Relaxed structures from a DFT study of N,N'-diisopropylacetamidine adsorbed on hydroxylated α-Al2O3(0001), with 15.3 bridging OH per nm²

They can include metastable forms and reference structures, such as a clean host or a free molecule. Learned potentials proposed many of the starting structures, and made any amorphous part.

The free adsorbate (C8H18N2), relaxed in r2SCAN+rVV10:
28
C8H18N2
C 0.771 -1.007 -1.986
C 0.142 -0.51 -0.705
N 0.634 0.356 0.098
C 1.953 0.906 -0.148
C 2.98 0.168 0.71
C 1.931 2.391 0.195
N -1.06 -1.102 -0.406
C -1.897 -0.65 0.696
C -2.897 -1.745 1.032
C -2.587 0.673 0.38
H 0.884 -0.19 -2.7
H 1.765 -1.413 -1.795
H 0.172 -1.79 -2.45
H 2.256 0.809 -1.202
H 3.014 -0.893 0.454
H 3.979 0.588 0.577
H 2.704 0.25 1.763
H 2.913 2.844 0.041
H 1.204 2.919 -0.423
H 1.644 2.524 1.24
H -1.529 -1.58 -1.158
H -1.219 -0.494 1.538
H -3.526 -1.444 1.87
H -3.556 -1.942 0.181
H -2.39 -2.675 1.294
H -3.157 1.027 1.241
H -1.846 1.429 0.122
H -3.279 0.553 -0.459

A slab (Al49C8H39N2O84), relaxed in r2SCAN+rVV10 with the first 35 atoms held:
182
Lattice="12.5758 0 0 -6.2879 10.891 0 0 0 31" pbc="T T F"
Al 0.001 0 5
Al 8.085 1.556 5
Al 3.594 3.112 5
Al -0.897 4.668 5
Al 7.187 6.224 5
Al 2.696 7.78 5
Al -1.796 9.335 5
O 11.002 0.59 5.137
O 1.299 1.069 5.137
O 3.871 1.453 5.137
O 6.511 2.146 5.137
O 9.383 2.625 5.137
O -0.621 3.009 5.137
O 2.019 3.702 5.137
O 4.892 4.181 5.137
O 7.464 4.565 5.137
O -2.472 5.258 5.137
O 0.401 5.737 5.137
O 2.972 6.121 5.137
O 5.612 6.814 5.137
O -4.091 7.293 5.137
O -1.519 7.677 5.137
O 1.121 8.369 5.137
O 3.994 8.848 5.137
O 6.565 9.233 5.137
O -3.37 9.925 5.137
O -0.498 10.404 5.137
O 2.074 10.789 5.137
Al 5.391 1.038 6.002
Al 0.899 2.594 6.002
Al 8.984 4.149 6.002
Al 4.492 5.705 6.002
Al 0.001 7.261 6.002
Al -4.49 8.817 6.002
Al 3.594 10.373 6.002
Al 2.695 0.519 6.282
Al 10.78 2.075 6.28
Al 6.289 3.631 6.281
Al 1.798 5.187 6.281
Al -2.694 6.743 6.281
Al 5.391 8.299 6.281
Al 0.899 9.854 6.28
O 4.274 0.065 7.283
O 6.788 0.559 7.279
O 9.597 0.933 7.277
O -0.216 1.623 7.278
O 2.298 2.116 7.278
O 5.106 2.489 7.28
O 7.868 3.177 7.281
O 10.382 3.671 7.278
O 0.616 4.045 7.279
O 3.377 4.732 7.281
O 5.891 5.226 7.278
O 8.7 5.601 7.279
O -1.114 6.289 7.28
O 1.399 6.783 7.277
O 4.209 7.155 7.278
O 6.97 7.845 7.281
O -3.092 8.339 7.279
O -0.283 8.713 7.278
O 2.479 9.4 7.279
O 4.992 9.894 7.277
O -4.775 10.268 7.281
Al -0.896 4.666 8.149
Al 2.698 7.778 8.15
Al 0 0.001 8.151
Al 8.086 1.554 8.151
Al 3.595 3.11 8.152
Al 7.187 6.223 8.151
Al -1.795 9.333 8.151
Al 5.386 1.039 8.613
Al 0.897 2.593 8.611
Al 8.98 4.15 8.61
Al 4.491 5.708 8.613
Al 0 7.262 8.609
Al -4.497 8.819 8.614
Al 3.592 10.372 8.611
O 8.36 0.121 9.461
O 11.185 0.482 9.458
O 1.111 0.965 9.464
O 3.869 1.675 9.467
O 6.694 2.034 9.47
O 9.196 2.521 9.466
O -0.622 3.233 9.464
O 2.202 3.588 9.472
O 4.706 4.077 9.468
O 7.464 4.789 9.464
O -2.287 5.145 9.465
O 0.215 5.633 9.466
O 2.968 6.342 9.46
O 5.799 6.701 9.47
O 8.301 7.189 9.464
O -1.518 7.9 9.46
O 1.305 8.257 9.466
O 3.807 8.742 9.463
O 6.559 9.454 9.467
O -3.19 9.811 9.478
O -0.685 10.3 9.468
Al 2.688 0.514 10.396
Al 10.778 2.071 10.383
Al 6.291 3.632 10.387
Al 1.799 5.185 10.387
Al -2.691 6.741 10.376
Al 5.39 8.298 10.405
Al 0.902 9.852 10.383
Al 12.549 0.013 10.719
Al 8.061 1.577 10.723
Al 3.575 3.131 10.723
Al -0.92 4.685 10.718
Al 7.169 6.248 10.722
Al 2.675 7.798 10.717
Al -1.816 9.356 10.724
O 6.94 0.441 11.613
O 9.603 1.101 11.564
O -0.426 1.542 11.623
O 2.457 1.997 11.617
H 0.324 2.159 11.63
O 5.116 2.659 11.572
O 7.664 3.099 11.629
O -2.044 3.555 11.61
H 8.421 3.709 11.647
O 0.62 4.215 11.573
O 3.172 4.653 11.63
O 6.049 5.114 11.618
H 3.922 5.272 11.649
O 8.713 5.766 11.564
O -1.315 6.208 11.627
O 1.552 6.668 11.613
H -0.557 6.818 11.641
O 4.216 7.312 11.555
O 6.767 7.765 11.63
O -2.924 8.212 11.615
O -0.272 8.877 11.567
O 2.278 9.323 11.621
O 5.122 9.787 11.595
H 3.036 9.934 11.627
O -4.779 10.452 11.583
O -2.215 10.874 11.64
H 4.83 0.595 11.652
H 7.497 8.406 11.66
H 7.347 0.152 12.433
H 2.876 1.675 12.419
H -1.644 3.263 12.432
H 6.462 4.815 12.432
H 1.961 6.389 12.436
H -2.479 7.882 12.401
H 9.777 1.334 12.475
H 5.278 2.934 12.473
H 0.764 4.522 12.468
H 8.893 6.022 12.467
H 4.383 7.555 12.466
H -0.098 9.137 12.471
H 5.387 9.627 12.509
H -4.728 10.792 12.484
H 1.246 2.632 13.599
H 3.488 8.69 13.824
H -3.616 9.152 13.861
H 5.762 7.509 14.02
H 7.845 7.809 14.119
H -0.583 1.154 14.394
C -4.377 8.751 14.533
N 1.197 0.16 14.612
C 1.005 2.575 14.66
H 3.406 7.122 14.661
C 3.814 8.136 14.708
C -5.511 9.735 14.662
H 2.175 0.295 14.827
C 5.335 8.108 14.843
N 5.813 9.484 14.77
H 0.36 3.416 14.922
C 0.317 1.265 15.004
H 1.931 2.688 15.236
H -3.925 8.564 15.51
H 3.382 8.64 15.576
H 5.262 6.456 16.245
C 5.71 7.449 16.17
H 6.789 7.343 16.287
C -0.057 1.202 16.481
H 12.044 0.252 16.717
H -0.751 2.008 16.73
H 5.336 8.056 16.998
H 0.834 1.322 17.104

A slab (Al49C8H39N2O84), relaxed in r2SCAN+rVV10 with the first 35 atoms held:
182
Lattice="12.5758 0 0 -6.2879 10.891 0 0 0 31" pbc="T T F"
Al 0.001 0 5
Al 8.085 1.556 5
Al 3.594 3.112 5
Al -0.897 4.668 5
Al 7.187 6.224 5
Al 2.696 7.78 5
Al -1.796 9.335 5
O 11.002 0.59 5.137
O 1.299 1.069 5.137
O 3.871 1.453 5.137
O 6.511 2.146 5.137
O 9.383 2.625 5.137
O -0.621 3.009 5.137
O 2.019 3.702 5.137
O 4.892 4.181 5.137
O 7.464 4.565 5.137
O -2.472 5.258 5.137
O 0.401 5.737 5.137
O 2.972 6.121 5.137
O 5.612 6.814 5.137
O -4.091 7.293 5.137
O -1.519 7.677 5.137
O 1.121 8.369 5.137
O 3.994 8.848 5.137
O 6.565 9.233 5.137
O -3.37 9.925 5.137
O -0.498 10.404 5.137
O 2.074 10.789 5.137
Al 5.391 1.038 6.002
Al 0.899 2.594 6.002
Al 8.984 4.149 6.002
Al 4.492 5.705 6.002
Al 0.001 7.261 6.002
Al -4.49 8.817 6.002
Al 3.594 10.373 6.002
Al 2.696 0.52 6.281
Al 10.78 2.075 6.28
Al 6.288 3.631 6.281
Al 1.797 5.186 6.28
Al -2.694 6.743 6.281
Al 5.391 8.298 6.28
Al 0.898 9.855 6.281
O 4.274 0.065 7.283
O 6.788 0.558 7.277
O 9.597 0.933 7.279
O -0.217 1.621 7.28
O 2.296 2.115 7.276
O 5.105 2.488 7.28
O 7.868 3.178 7.28
O 10.382 3.671 7.278
O 0.614 4.045 7.277
O 3.377 4.734 7.278
O 5.891 5.227 7.278
O 8.7 5.601 7.28
O -1.115 6.289 7.281
O 1.399 6.783 7.278
O 4.209 7.157 7.279
O 6.971 7.844 7.28
O -3.092 8.339 7.28
O -0.284 8.712 7.279
O 2.478 9.401 7.28
O 4.992 9.895 7.277
O -4.774 10.267 7.278
Al 0.003 -0.001 8.147
Al 8.083 1.554 8.15
Al -0.896 4.666 8.15
Al 2.696 7.778 8.15
Al 3.592 3.111 8.152
Al 7.188 6.223 8.151
Al -1.795 9.335 8.153
Al 5.381 1.04 8.615
Al 0.898 2.592 8.612
Al 8.98 4.15 8.61
Al 4.489 5.704 8.61
Al -0.002 7.262 8.61
Al -4.492 8.82 8.613
Al 3.59 10.373 8.609
O 8.361 0.121 9.465
O 11.182 0.476 9.468
O 1.112 0.961 9.463
O 3.86 1.675 9.467
O 6.697 2.033 9.464
O 9.197 2.522 9.466
O -0.623 3.233 9.461
O 2.203 3.594 9.461
O 4.705 4.076 9.461
O 7.462 4.789 9.464
O -2.288 5.145 9.469
O 0.213 5.633 9.466
O 2.97 6.345 9.462
O 5.797 6.701 9.467
O 8.298 7.19 9.468
O -1.52 7.901 9.463
O 1.305 8.258 9.468
O 3.805 8.744 9.464
O 6.561 9.452 9.459
O -3.191 9.811 9.481
O -0.684 10.301 9.466
Al 2.689 0.519 10.421
Al 10.781 2.074 10.383
Al 6.287 3.63 10.383
Al 1.799 5.184 10.382
Al -2.693 6.742 10.379
Al 5.388 8.295 10.379
Al 0.9 9.854 10.385
Al 12.556 0.015 10.71
Al 8.062 1.578 10.72
Al 3.57 3.126 10.723
Al -0.919 4.687 10.722
Al 7.165 6.243 10.724
Al 2.672 7.799 10.721
Al -1.818 9.36 10.724
O 5.121 2.649 11.546
O 6.946 0.443 11.619
H 4.809 0.623 11.644
O 9.602 1.106 11.577
O -0.417 1.545 11.613
O 2.431 2.014 11.602
H 0.345 2.151 11.622
O 7.661 3.099 11.629
O -2.039 3.554 11.616
O 0.623 4.213 11.566
O 3.174 4.655 11.621
O 6.034 5.113 11.604
H 3.928 5.269 11.638
O 8.708 5.768 11.568
O -1.316 6.211 11.628
O 1.548 6.666 11.609
H -0.553 6.815 11.641
O 4.214 7.323 11.566
O 6.765 7.767 11.632
O -2.922 8.214 11.631
H 7.513 8.389 11.65
O -0.274 8.879 11.568
O 2.274 9.32 11.63
O 5.144 9.774 11.608
O -4.783 10.443 11.585
O -2.215 10.88 11.627
H 8.411 3.718 11.652
H 3.029 9.932 11.655
H 7.37 0.147 12.428
H -1.622 3.262 12.431
H 6.399 4.824 12.443
H 1.944 6.376 12.434
H -2.451 7.867 12.394
H 5.571 9.461 12.41
H 9.734 1.42 12.472
H 2.675 1.832 12.517
H 5.296 2.874 12.459
H 0.803 4.453 12.474
H 8.87 6.038 12.471
H 4.377 7.587 12.471
H -0.098 9.143 12.471
H -4.725 10.744 12.499
H 11.439 0.379 13.605
H 4.081 3.803 13.774
H -3.139 9.379 13.86
H 5.048 1.451 14.095
H -1.713 10.311 14.309
H 0.516 1.987 14.454
N 1.346 0.111 14.62
H 5.648 3.776 14.63
C -2.727 10.059 14.608
C 2.697 0.396 14.697
C 11.533 0.527 14.68
C 4.597 3.474 14.679
N 3.062 1.62 14.796
H -5.177 10.037 14.804
C 4.474 1.966 14.883
C 0.327 1.081 15.036
H 10.755 1.22 15.008
H 5.065 10.468 15.198
H 4.134 3.995 15.52
H -2.699 9.55 15.576
C 5.06 1.586 16.242
H 6.094 1.928 16.326
H 5.044 0.508 16.409
C 0.43 1.409 16.523
H 1.422 1.784 16.766
H -0.304 2.17 16.794
H 4.477 2.061 17.035
H 0.227 0.517 17.122

A slab (Al49C8H39N2O84), relaxed in r2SCAN+rVV10 with the first 35 atoms held:
182
Lattice="12.5758 0 0 -6.2879 10.891 0 0 0 31" pbc="T T F"
Al 0.001 0 5
Al 8.085 1.556 5
Al 3.594 3.112 5
Al -0.897 4.668 5
Al 7.187 6.224 5
Al 2.696 7.78 5
Al -1.796 9.335 5
O 11.002 0.59 5.137
O 1.299 1.069 5.137
O 3.871 1.453 5.137
O 6.511 2.146 5.137
O 9.383 2.625 5.137
O -0.621 3.009 5.137
O 2.019 3.702 5.137
O 4.892 4.181 5.137
O 7.464 4.565 5.137
O -2.472 5.258 5.137
O 0.401 5.737 5.137
O 2.972 6.121 5.137
O 5.612 6.814 5.137
O -4.091 7.293 5.137
O -1.519 7.677 5.137
O 1.121 8.369 5.137
O 3.994 8.848 5.137
O 6.565 9.233 5.137
O -3.37 9.925 5.137
O -0.498 10.404 5.137
O 2.074 10.789 5.137
Al 5.391 1.038 6.002
Al 0.899 2.594 6.002
Al 8.984 4.149 6.002
Al 4.492 5.705 6.002
Al 0.001 7.261 6.002
Al -4.49 8.817 6.002
Al 3.594 10.373 6.002
Al 2.696 0.519 6.28
Al 10.78 2.075 6.281
Al 6.289 3.631 6.281
Al 1.797 5.187 6.282
Al -2.694 6.743 6.28
Al 5.39 8.299 6.282
Al 0.899 9.854 6.281
O 4.275 0.066 7.28
O 6.789 0.56 7.278
O 9.598 0.933 7.279
O -0.217 1.621 7.28
O 2.298 2.116 7.279
O 5.107 2.49 7.278
O 7.869 3.177 7.281
O 10.382 3.67 7.277
O 0.614 4.044 7.278
O 3.376 4.734 7.281
O 5.89 5.227 7.278
O 8.699 5.601 7.278
O -1.114 6.289 7.28
O 1.399 6.783 7.279
O 4.207 7.156 7.281
O 6.969 7.845 7.281
O -3.093 8.339 7.277
O -0.282 8.713 7.278
O 2.479 9.4 7.282
O 4.992 9.894 7.279
O -4.775 10.268 7.279
Al 3.594 3.112 8.149
Al -0.897 4.666 8.149
Al 7.186 6.222 8.15
Al -1.794 9.333 8.149
Al 0.001 0 8.151
Al 8.087 1.554 8.152
Al 2.695 7.778 8.155
Al 5.388 1.038 8.61
Al 0.896 2.595 8.612
Al 8.981 4.149 8.61
Al 4.485 5.709 8.614
Al 0 7.26 8.611
Al -4.495 8.819 8.61
Al 3.591 10.372 8.613
O 8.36 0.121 9.465
O 11.185 0.478 9.47
O 1.111 0.964 9.463
O 3.872 1.679 9.461
O 6.695 2.034 9.468
O 9.197 2.52 9.467
O -0.622 3.231 9.466
O 2.198 3.59 9.474
O 4.706 4.078 9.463
O 7.463 4.789 9.463
O -2.291 5.142 9.463
O 0.216 5.628 9.463
O 2.967 6.344 9.469
O 5.796 6.701 9.47
O 8.298 7.189 9.464
O -1.522 7.903 9.457
O 1.304 8.257 9.469
O 3.807 8.743 9.47
O 6.563 9.456 9.464
O -3.188 9.814 9.467
O -0.685 10.301 9.465
Al 2.695 0.519 10.38
Al 10.78 2.073 10.39
Al 6.291 3.631 10.38
Al 1.791 5.183 10.409
Al -2.695 6.742 10.376
Al 5.391 8.298 10.389
Al 0.9 9.852 10.386
Al 12.554 0.022 10.723
Al 8.062 1.576 10.724
Al 3.572 3.134 10.716
Al -0.917 4.682 10.717
Al 7.165 6.245 10.721
Al 2.674 7.796 10.73
Al -1.82 9.357 10.72
O 6.937 0.444 11.611
H 4.827 0.598 11.647
O 9.603 1.101 11.572
O -0.423 1.542 11.63
O 2.446 1.997 11.599
O 5.114 2.661 11.57
O 7.663 3.099 11.629
O -2.044 3.558 11.615
O 0.608 4.233 11.605
O 3.174 4.652 11.624
O 6.05 5.108 11.621
H 3.915 5.281 11.644
O 8.707 5.771 11.571
O -1.315 6.222 11.59
O 1.543 6.671 11.61
H -0.559 6.834 11.589
O 4.218 7.319 11.569
O 6.766 7.766 11.63
O -2.94 8.223 11.612
O -0.278 8.884 11.563
O 2.272 9.321 11.631
O 5.142 9.779 11.611
O -4.767 10.436 11.567
O -2.219 10.88 11.627
H 0.325 2.163 11.663
H 8.42 3.709 11.651
H 7.519 8.381 11.65
H 3.026 9.935 11.653
H 7.336 0.153 12.435
H 2.849 1.691 12.414
H -1.634 3.276 12.438
H 6.488 4.814 12.424
H -2.529 7.931 12.43
H 5.537 9.492 12.438
H 9.771 1.37 12.474
H 5.285 2.987 12.453
H 0.696 4.523 12.521
H 8.859 6.054 12.473
H 1.862 6.388 12.472
H 4.384 7.561 12.479
H -0.116 9.134 12.472
H -4.601 10.704 12.47
H -0.018 7.217 13.601
H -1.819 5.382 13.66
H 2.228 3.427 13.777
H 4.251 1.914 13.966
H 4.396 4.542 14.027
H 2.795 1.139 14.604
C 3.489 1.972 14.743
C 2.761 3.308 14.724
C -1.898 5.509 14.741
C -0.175 7.344 14.671
H -0.958 8.093 14.829
C 3.722 4.481 14.884
H 3.163 5.417 14.932
N 0.497 5.046 15.035
H -2.697 6.228 14.95
H 0.753 7.719 15.11
H -2.179 4.553 15.19
C -0.567 6.012 15.299
H 3.999 1.827 15.702
N 1.765 3.27 15.79
H 4.314 4.373 15.798
C 0.776 4.197 15.958
H -0.69 6.182 16.378
H 2.032 2.761 16.615
H -0.999 4.083 17.185
C 0.084 4.091 17.301
H 0.377 3.182 17.826
H 0.341 4.946 17.93

A slab (Al49C8H39N2O84), relaxed in r2SCAN+rVV10 with the first 35 atoms held:
182
Lattice="12.5758 0 0 -6.2879 10.891 0 0 0 31" pbc="T T F"
Al 0.001 0 5
Al 8.085 1.556 5
Al 3.594 3.112 5
Al -0.897 4.668 5
Al 7.187 6.224 5
Al 2.696 7.78 5
Al -1.796 9.335 5
O 11.002 0.59 5.137
O 1.299 1.069 5.137
O 3.871 1.453 5.137
O 6.511 2.146 5.137
O 9.383 2.625 5.137
O -0.621 3.009 5.137
O 2.019 3.702 5.137
O 4.892 4.181 5.137
O 7.464 4.565 5.137
O -2.472 5.258 5.137
O 0.401 5.737 5.137
O 2.972 6.121 5.137
O 5.612 6.814 5.137
O -4.091 7.293 5.137
O -1.519 7.677 5.137
O 1.121 8.369 5.137
O 3.994 8.848 5.137
O 6.565 9.233 5.137
O -3.37 9.925 5.137
O -0.498 10.404 5.137
O 2.074 10.789 5.137
Al 5.391 1.038 6.002
Al 0.899 2.594 6.002
Al 8.984 4.149 6.002
Al 4.492 5.705 6.002
Al 0.001 7.261 6.002
Al -4.49 8.817 6.002
Al 3.594 10.373 6.002
Al 2.696 0.52 6.282
Al 10.78 2.075 6.28
Al 6.288 3.631 6.281
Al 1.797 5.186 6.281
Al -2.694 6.743 6.281
Al 5.391 8.298 6.281
Al 0.898 9.854 6.28
O 4.275 0.066 7.281
O 6.788 0.559 7.277
O 9.598 0.933 7.277
O -0.216 1.621 7.28
O 2.297 2.115 7.277
O 5.106 2.489 7.28
O 7.868 3.177 7.28
O 10.381 3.671 7.277
O 0.615 4.045 7.277
O 3.377 4.734 7.28
O 5.891 5.228 7.279
O 8.699 5.601 7.28
O -1.115 6.289 7.28
O 1.399 6.782 7.278
O 4.209 7.157 7.28
O 6.97 7.845 7.283
O -3.092 8.339 7.28
O -0.284 8.712 7.279
O 2.479 9.4 7.28
O 4.993 9.893 7.278
O -4.774 10.268 7.28
Al 8.085 1.553 8.147
Al -0.897 4.665 8.15
Al 2.696 7.777 8.15
Al 3.593 3.111 8.153
Al 7.188 6.223 8.154
Al -1.796 9.335 8.152
Al -6.285 10.89 8.151
Al 5.384 1.039 8.613
Al 0.898 2.593 8.612
Al 8.979 4.151 8.611
Al 4.489 5.706 8.611
Al -0.004 7.261 8.61
Al -4.492 8.819 8.614
Al 3.592 10.372 8.609
O 8.361 0.119 9.46
O 11.186 0.475 9.464
O 1.115 0.964 9.469
O 3.867 1.677 9.467
O 6.695 2.033 9.466
O 9.197 2.519 9.463
O -0.625 3.232 9.459
O 2.204 3.591 9.463
O 4.705 4.078 9.464
O 7.462 4.788 9.465
O -2.29 5.145 9.469
O 0.212 5.632 9.464
O 2.971 6.346 9.465
O 5.793 6.699 9.477
O 8.298 7.188 9.469
O -1.521 7.9 9.464
O 1.305 8.257 9.467
O 3.808 8.744 9.468
O 6.565 9.455 9.467
O -3.187 9.815 9.473
O -0.684 10.299 9.463
Al 2.699 0.522 10.408
Al 10.78 2.071 10.378
Al 6.283 3.626 10.386
Al 1.796 5.182 10.381
Al -2.692 6.743 10.387
Al 5.391 8.297 10.39
Al 0.898 9.852 10.381
Al 12.557 0.019 10.72
Al 8.064 1.572 10.714
Al 3.577 3.131 10.727
Al -0.923 4.688 10.721
Al 7.166 6.242 10.727
Al 2.67 7.798 10.72
Al -1.818 9.359 10.723
O 6.941 0.439 11.602
O 9.604 1.096 11.564
O -0.423 1.547 11.611
O 2.446 2.01 11.612
H 0.327 2.166 11.602
O 5.118 2.667 11.571
O 7.675 3.1 11.621
O -2.043 3.551 11.612
H 8.435 3.707 11.632
O 0.619 4.208 11.557
O 3.168 4.659 11.623
O 6.051 5.107 11.623
H 3.917 5.278 11.637
O 8.71 5.767 11.571
O -1.32 6.208 11.629
O 1.544 6.666 11.608
O 4.209 7.328 11.582
O 6.765 7.764 11.634
O -2.942 8.223 11.611
O -0.276 8.878 11.567
O 2.272 9.32 11.629
O 5.146 9.779 11.617
H 3.024 9.937 11.646
O -4.771 10.441 11.582
O -2.215 10.876 11.632
H 4.812 0.616 11.658
H -0.565 6.82 11.651
H 7.518 8.379 11.655
H 7.345 0.14 12.42
H -1.632 3.258 12.429
H 6.476 4.755 12.41
H 1.941 6.368 12.429
H -2.542 7.941 12.437
H 5.565 9.495 12.433
H 9.779 1.351 12.47
H 2.783 1.826 12.496
H 5.253 2.933 12.489
H 0.788 4.438 12.471
H 8.88 6.037 12.472
H 4.344 7.66 12.47
H -0.111 9.146 12.47
H -4.599 10.722 12.481
H 0.81 2.266 13.647
H 7.412 1.95 13.663
H 4.829 5.659 13.801
H 5.05 1.236 14.207
H 1.644 4.55 14.263
H 3.205 5.788 14.483
N 5.367 3.253 14.553
C 4.186 5.344 14.626
C 7.122 1.612 14.659
C 0.707 2.661 14.656
C 4.12 3.838 14.676
H 6.138 3.877 14.742
H 7.361 0.552 14.775
H -0.294 3.091 14.757
N 3.085 3.095 14.787
C 5.638 1.851 14.898
C 1.775 3.702 14.959
H 0.794 1.83 15.36
H 7.715 2.159 15.401
H 4.603 5.732 15.56
C 5.248 1.506 16.331
C 1.607 4.226 16.385
H 5.472 0.457 16.533
H 4.186 1.675 16.496
H 0.606 4.638 16.532
H 2.336 5.003 16.62
H 5.822 2.115 17.036
H 1.749 3.405 17.092

The free adsorbate (C8H18N2), relaxed in r2SCAN+rVV10:
28
C8H18N2
C 1.796 -1.259 -0.89
C 0.72 -0.281 -0.479
N -0.484 -0.568 -0.156
C -0.929 -1.948 -0.167
C -2.338 -2.001 -0.748
C -0.913 -2.495 1.26
N 1.115 1.034 -0.518
C 0.269 2.115 -0.032
C 0.778 3.428 -0.603
C 0.204 2.143 1.492
H 1.897 -2.056 -0.155
H 1.545 -1.723 -1.845
H 2.763 -0.769 -1.003
H -0.286 -2.59 -0.787
H -2.348 -1.615 -1.768
H -2.72 -3.024 -0.758
H -3.008 -1.382 -0.148
H -1.285 -3.521 1.293
H 0.098 -2.48 1.674
H -1.545 -1.874 1.897
H 2.105 1.21 -0.532
H -0.732 1.904 -0.417
H 0.152 4.257 -0.272
H 1.797 3.63 -0.259
H 0.782 3.409 -1.694
H -0.487 2.915 1.835
H -0.139 1.18 1.869
H 1.191 2.358 1.912
